Relaxed point defects in Ir4Sb5Te3 (R3)

Each is one defect in a periodic cell, named by the atoms that it adds and removes. Nearby atoms may have rearranged, and its site needn't be the most stable one. Unless it was free, the lattice is the bulk crystal's, which may come from another functional.

One interstitial H atom (HIr12Sb15Te9), relaxed in r2SCAN with the lattice free:
37
Lattice="-9.1197 -0.0173 0.0082 4.5449 -7.9099 -0.0074 13.6546 -7.888 11.16" pbc="T T T"
Sb -4.566 -2.624 0.436
Te 2.253 -7.894 1.366
Te -3.435 -5.916 1.371
Te 1.128 -1.971 1.366
Sb -1.131 -7.261 2.291
Sb 2.27 -5.222 2.29
Sb -1.184 -3.302 2.295
Sb -4.564 -2.642 3.234
Ir 2.264 -9.231 3.686
Ir 6.818 -9.199 3.656
Ir -0.012 -5.264 3.669
Ir 4.534 -5.253 3.689
Sb 4.54 -7.884 4.148
Te 5.672 -11.177 5.067
Te 1.131 -7.235 5.092
Te 6.833 -5.247 5.086
Sb 7.942 -8.618 5.941
Sb 2.259 -10.496 6.008
Sb 3.438 -4.608 6.009
Sb 4.547 -7.876 6.95
Ir 4.519 -10.496 7.401
Ir 9.101 -10.527 7.378
Ir 6.9 -6.622 7.435
Ir 2.281 -6.546 7.412
Sb 13.719 -13.06 7.898
H 8.299 -7.201 7.889
Te 10.24 -12.504 8.812
Te 6.82 -10.519 8.805
Te 10.252 -8.536 8.809
Sb 7.915 -13.833 9.734
Sb 12.546 -9.873 9.737
Sb 6.789 -7.881 9.796
Sb 13.649 -13.156 10.695
Ir 6.816 -11.854 11.129
Ir 11.382 -11.82 11.127
Ir 4.518 -7.887 11.125
Ir 9.075 -7.875 11.132
